Relaxed surfaces of Y3CoAl3 (Imm2)

Miller indices refer to the conventional cell with roughly a = 3.8 Å, b = 4.2 Å, c = 18.7 Å. A slab's termination, or an adsorbate's site, needn't be the most stable one. Unless it was free, the lattice is the bulk crystal's, which may come from another functional.

A (114) slab (15 Al, 5 Co and 15 Y atoms, net moment 3.2 μB), relaxed in r2SCAN with the first 11 atoms held:
35
Lattice="5.7963 0 0 1.9027 11.0706 0 0 0 26.4531" pbc="T T F"
Y 2.196 8.836 11.34
Co 6.792 6.276 11.465
Y 5.094 10.832 12.542
Al 4.391 2.681 12.633
Al 0.293 0.646 13.074
Y 1.493 3.727 13.263
Al 2.693 6.548 13.295
Y 5.591 7.363 13.786
Co 4.391 4.804 13.911
Y 2.693 9.36 14.988
Al 1.991 1.209 15.079
Y 1.971 2.806 7.611
Al 3.061 5.552 8.124
Al 4.813 3.529 8.428
Al 1.872 9.422 8.371
Y 6.073 6.697 8.472
Y 4.769 10.276 8.886
Co 3.447 7.741 9.131
Y 5.822 1.179 10.027
Al 1.106 4.221 10.117
Al 2.932 2.172 10.402
Al 5.085 8.073 10.917
Y 4.039 5.221 11.008
Y 4.758 2.229 15.4
Al 5.597 10.204 15.628
Al 6.135 4.947 16.012
Y 3.284 6.033 16.293
Co 2.309 3.367 16.443
Al 7.68 11.046 17.387
Co 0.532 2.345 17.478
Y 6.414 7.979 17.533
Al 3.638 9.042 17.796
Al 4.386 3.717 17.992
Y 2.859 0.935 18.065
Y 1.452 4.402 18.802

A (110) slab (24 Al, 8 Co and 24 Y atoms, net moment 5.9 μB), relaxed in r2SCAN with the first 22 atoms held:
56
Lattice="5.7963 0 0 0 18.9686 0 0 0 26.7203" pbc="T T F"
Al 2.196 2.457 11.933
Y 5.094 3.408 11.933
Y 2.196 5.738 11.933
Al 5.094 6.77 11.933
Al 5.094 11.941 11.933
Y 2.196 12.892 11.933
Y 5.094 15.222 11.933
Al 2.196 16.255 11.933
Y 0.995 0.023 13.36
Co 3.894 1.279 13.36
Al 0.995 8.287 13.36
Y 3.894 9.507 13.36
Co 0.995 10.764 13.36
Al 3.894 17.771 13.36
Al 5.591 2.457 14.788
Y 2.693 3.408 14.788
Y 5.591 5.738 14.788
Al 2.693 6.77 14.788
Al 2.693 11.941 14.788
Y 5.591 12.892 14.788
Y 2.693 15.222 14.788
Al 5.591 16.255 14.788
Y 2.567 9.623 7.838
Al 5.434 8.298 8.027
Co 5.108 10.528 8.802
Y 4.243 13.097 8.99
Y 1.671 3.312 9.088
Y 4.528 5.598 9.073
Al 1.611 6.789 9.093
Y 1.389 15.344 9.103
Al 4.563 2.419 9.158
Al 1.287 12.087 9.184
Al 4.196 16.275 9.308
Al 3.642 8.336 10.306
Co 3.343 10.848 10.318
Y 3.252 0.017 10.544
Co 0.464 1.317 10.587
Al 0.287 17.828 10.61
Y 0.787 9.469 10.768
Y 4.102 18.953 15.953
Al 4.602 8.344 16.11
Co 4.425 10.801 16.133
Y 1.637 9.502 16.176
Co 1.546 1.363 16.402
Al 1.247 17.82 16.415
Al 0.693 6.791 17.412
Al 3.602 2.603 17.536
Y 3.5 5.859 17.618
Al 0.326 11.903 17.562
Y 3.218 12.796 17.632
Y 0.361 15.082 17.647
Al 3.278 16.273 17.627
Y 0.646 3.613 17.731
Co 5.577 1.043 17.918
Al 5.252 17.782 18.693
Y 2.322 0.139 18.882

A (103) slab (12 Al, 4 Co and 12 Y atoms, net moment 4 μB), relaxed in r2SCAN with the first 10 atoms held:
28
Lattice="4.4366 0 0 -2.2183 11.0117 0 0 0 27.781" pbc="T T F"
Al 0 7.137 11.849
Y 0 3.995 12.16
Y 2.218 1.04 12.582
Co 0 9.271 13.107
Al 2.218 10.285 13.706
Y 2.218 7.241 14.075
Al 2.218 3.936 14.291
Al 0 5.242 15.061
Y 0 2.099 15.373
Y 0 10.156 15.795
Y 2.218 10.881 8.011
Al 2.218 7.57 8.256
Al 0 8.873 8.827
Y 0 5.772 8.926
Y 2.218 2.864 9.369
Co 2.218 0.155 9.781
Al 0 1.196 10.587
Al 2.218 5.841 10.99
Y 2.218 9.154 10.981
Co 0 7.369 16.383
Al 2.218 8.41 16.972
Y 2.218 5.37 17.22
Al 2.218 2.075 17.449
Al 0 3.437 18.145
Y 0 0.19 18.495
Y 0 8.144 19.07
Co 0 5.556 19.329
Al 2.218 6.072 20.09

A (111) slab (24 Al, 8 Co and 24 Y atoms, net moment 5.7 μB), relaxed in r2SCAN with the first 21 atoms held:
56
Lattice="5.7963 0 0 2.4004 19.1822 0 0 0 26.4179" pbc="T T F"
Al 3.601 3.321 11.115
Al 4.801 11.413 11.341
Y 1.903 10.206 11.523
Co 4.801 8.963 11.71
Al 6.001 17.39 11.885
Y 3.103 16.45 12.026
Y 6.001 14.145 12.373
Al 3.103 13.125 12.527
Al 1.903 2.034 12.753
Y 4.801 0.827 12.934
Co 4.303 18.767 13.121
Al 3.103 8.012 13.297
Y 6.001 7.071 13.438
Y 3.103 4.767 13.785
Al 6.001 3.746 13.939
Al 7.201 11.838 14.164
Y 4.303 10.631 14.346
Co 1.405 9.388 14.533
Al 2.605 17.815 14.708
Y 5.503 16.875 14.85
Y 2.605 14.57 15.197
Y 1.508 6.276 7.753
Al 4.428 7.182 7.974
Y 4.489 3.98 8.211
Al 1.688 3.115 8.621
Y 5.476 9.931 8.748
Al 2.68 11.036 8.728
Co 2.509 8.567 8.982
Y 6.606 16.15 9.197
Al 3.714 17.016 9.184
Y 3.773 13.783 9.53
Al 6.713 12.758 9.8
Y 2.58 0.454 10.123
Al 5.56 1.652 10.072
Al 6.366 7.576 10.303
Co 7.77 18.358 10.392
Y 3.486 6.564 10.694
Y 0.656 4.459 11.059
Y 1.692 1.229 15.492
Al 5.523 13.557 15.46
Al 4.547 2.398 15.788
Al 5.35 8.331 16.075
Co 6.63 19.108 16.126
Y 2.48 7.458 16.273
Y 5.424 5.23 16.637
Al 2.502 4.075 16.749
Co 3.64 9.857 16.901
Al 3.616 12.257 16.917
Y 6.656 10.939 17.057
Al 4.564 18.043 17.445
Co 0.195 0.443 17.571
Y 7.518 17.078 17.783
Al 7.468 13.868 17.945
Al 0.54 2.742 18.062
Y 4.662 14.875 18.07
Y 3.473 1.483 18.418

A (123) slab (18 Al, 6 Co and 18 Y atoms, net moment 2.1 μB), relaxed in r2SCAN with the first 16 atoms held:
42
Lattice="8.6797 0 0 0.4691 9.9061 0 0 0 25.9127" pbc="T T F"
Co 5.474 9.755 10.961
Al 0.665 0.976 11.301
Y 8.211 8.277 11.511
Al 6.608 5.381 11.633
Al 2.268 6.833 12.071
Y 0.665 4.118 12.248
Y 3.402 1.611 12.488
Co 2.268 9.205 12.786
Al 6.138 0.426 13.126
Y 5.005 7.726 13.336
Al 3.402 4.831 13.459
Al 7.741 6.282 13.897
Y 6.138 3.567 14.074
Y 0.196 1.061 14.313
Co 7.741 8.654 14.612
Al 3.402 9.781 14.952
Al 6.756 2.153 7.986
Y 6.028 9.175 8.132
Al 3.919 6.618 8.23
Al 8.702 7.947 8.471
Y 6.936 5.353 8.553
Y 1.05 2.576 8.763
Co 8.069 0.409 9.257
Al 4.086 1.615 9.336
Al 1.35 5.955 9.572
Y 2.783 8.932 9.841
Y 3.906 4.552 10.418
Al 5.381 7.315 10.357
Y 6.661 2.24 10.854
Y 1.701 7.198 15.046
Al 0.203 4.292 15.304
Y 2.995 2.953 15.874
Co 4.818 8.06 15.908
Al 4.342 5.695 15.958
Y 5.807 0.472 16.213
Y 7.245 6.754 16.841
Al 0.474 9.46 16.879
Al 5.937 3.761 17.062
Al 1.77 5.155 17.426
Y 8.565 2.645 17.746
Y 3.331 8.225 17.819
Co 1.005 7.38 17.877

A (112) slab (12 Al, 4 Co and 12 Y atoms, net moment 2.5 μB), relaxed in r2SCAN with the first 14 atoms held:
28
Lattice="5.7963 0 0 -0.4977 9.9047 0 0 0 24.7451" pbc="T T F"
Al 2.196 1.118 10.384
Y 5.094 2.028 10.658
Al 3.396 7.112 10.697
Y 0.498 8.281 11.049
Y 2.196 4.26 11.33
Co 3.396 9.484 11.411
Al 5.094 5.248 11.627
Al 5.591 0.295 13.118
Y 2.693 1.205 13.392
Al 0.995 6.289 13.431
Y 3.894 7.458 13.783
Y 5.591 3.437 14.064
Co 0.995 8.661 14.145
Al 2.693 4.425 14.361
Al 4.523 1.876 7.741
Y 1.634 2.736 7.893
Al -0.239 7.898 8.154
Y 2.764 9.062 8.409
Y 4.461 5.04 8.57
Co 0.459 0.392 8.756
Al 1.524 6.03 8.951
Al 2.908 9.534 15.826
Al 4.554 5.476 16.093
Y 0.484 0.454 16.16
Y 1.542 6.756 16.411
Co 4.588 7.867 16.415
Y 3.423 2.706 16.802
Al 0.638 3.718 16.902

A (010) slab (15 Al, 5 Co and 15 Y atoms, net moment 3.9 μB), relaxed in r2SCAN:
35
Lattice="3.7301 0 0 0 18.9686 0 0 0 24.1732" pbc="T T F"
Al 0 10.711 7.537
Al 1.865 2.629 7.561
Y 1.865 6.21 7.599
Y 1.865 13.172 7.597
Al 1.865 16.4 7.697
Y 0 0.003 7.919
Co 0 8.297 7.946
Y 0 3.807 9.746
Al 0 12.159 9.822
Co 1.865 17.723 9.797
Al 1.865 1.299 9.928
Al 0 6.952 9.892
Y 1.865 9.417 9.876
Y 0 15.489 9.871
Al 1.865 2.792 12.087
Y 1.865 6.047 12.087
Co 0 8.212 12.087
Al 0 10.69 12.087
Y 1.865 13.178 12.087
Al 1.865 16.497 12.087
Y 0 18.965 12.087
Al 1.865 1.299 14.245
Al 0 6.952 14.281
Y 1.865 9.417 14.298
Y 0 15.489 14.302
Y 0 3.807 14.427
Al 0 12.159 14.352
Co 1.865 17.723 14.377
Co 0 8.297 16.227
Y 0 0.003 16.254
Al 1.865 16.4 16.476
Al 1.865 2.629 16.612
Y 1.865 6.21 16.575
Al 0 10.711 16.636
Y 1.865 13.172 16.576

A (100) slab (18 Al, 6 Co and 18 Y atoms, net moment 5.5 μB), relaxed in r2SCAN:
42
Lattice="4.4366 0 0 0 18.9686 0 0 0 24.6252" pbc="T T F"
Y 2.218 3.397 7.647
Y 2.218 15.286 7.672
Al 2.218 12.023 7.8
Y 0 18.952 7.849
Co 0 10.772 7.941
Al 2.218 6.809 7.984
Al 0 8.273 7.984
Co 2.218 1.239 9.328
Al 0 2.459 9.399
Y 0 5.638 9.525
Al 0 16.26 9.467
Y 2.218 9.548 9.609
Y 0 12.995 9.579
Al 2.218 17.765 9.627
Y 2.218 3.343 11.296
Y 0 0.041 11.393
Al 2.218 6.735 11.354
Al 0 8.247 11.436
Co 0 10.742 11.393
Al 2.218 11.993 11.396
Y 2.218 15.201 11.37
Co 2.218 1.258 13.232
Al 0 2.509 13.229
Y 2.218 9.525 13.232
Al 2.218 17.731 13.189
Y 0 5.717 13.255
Y 0 12.828 13.33
Al 0 16.219 13.271
Y 0 0.064 15.017
Y 2.218 3.511 15.047
Al 0 8.281 14.998
Y 2.218 15.123 15.1
Al 2.218 6.776 15.158
Al 2.218 11.943 15.226
Co 0 10.723 15.298
Al 0 16.294 16.641
Al 2.218 17.757 16.641
Co 2.218 1.288 16.684
Al 0 2.539 16.825
Y 2.218 9.468 16.776
Y 0 5.801 16.953
Y 0 12.881 16.978

A (125) slab (21 Al, 7 Co and 21 Y atoms, net moment 4.1 μB), relaxed in r2SCAN with the first 18 atoms held:
49
Lattice="8.6797 0 0 3.6751 10.6147 0 0 0 26.9949" pbc="T T F"
Al 2.268 5.692 11.12
Al 3.402 3.481 12.142
Co 10.947 7.905 12.232
Y 3.871 10.235 12.336
Y 6.138 2.13 12.531
Y 5.005 6.354 12.52
Al 7.741 4.836 12.823
Al 6.608 8.957 12.761
Al 8.875 2.625 13.846
Co 7.741 7.049 13.936
Y 9.344 9.379 14.039
Y 2.932 1.274 14.234
Y 10.478 5.498 14.223
Al 4.535 3.979 14.527
Al 3.402 8.101 14.464
Al 5.669 1.768 15.549
Co 4.535 6.193 15.639
Y 6.138 8.522 15.743
Al 8.596 7.429 7.899
Al 6.504 8.93 8.484
Y 6.668 1.168 8.871
Al 9.402 5.143 8.891
Co 8.792 9.485 9.026
Y 3.787 3.995 9.165
Al 0.747 0.026 9.321
Y 11.427 8.019 9.271
Al 5.534 6.532 9.375
Al 6.817 4.358 10.194
Y 3.457 0.528 10.628
Co 5.448 8.763 10.59
Y 9.385 2.882 10.826
Y 8.273 7.26 11.009
Al 9.851 9.876 11.107
Y 8.424 0.381 15.856
Y 7.3 4.623 15.899
Al 1.416 3.099 16.13
Al 8.864 7.279 16.231
Al 2.498 0.971 17.348
Co 9.98 5.29 17.279
Y 4.028 3.94 17.496
Y 2.986 7.62 17.498
Y 8.935 10.189 17.7
Al 6.837 2.224 17.9
Al 5.85 6.492 17.915
Co 7.071 4.528 18.66
Al 8.237 0.105 18.847
Y 9.428 3.098 19.032
Y 8.604 6.709 19.178
Y 5.793 9.328 19.263
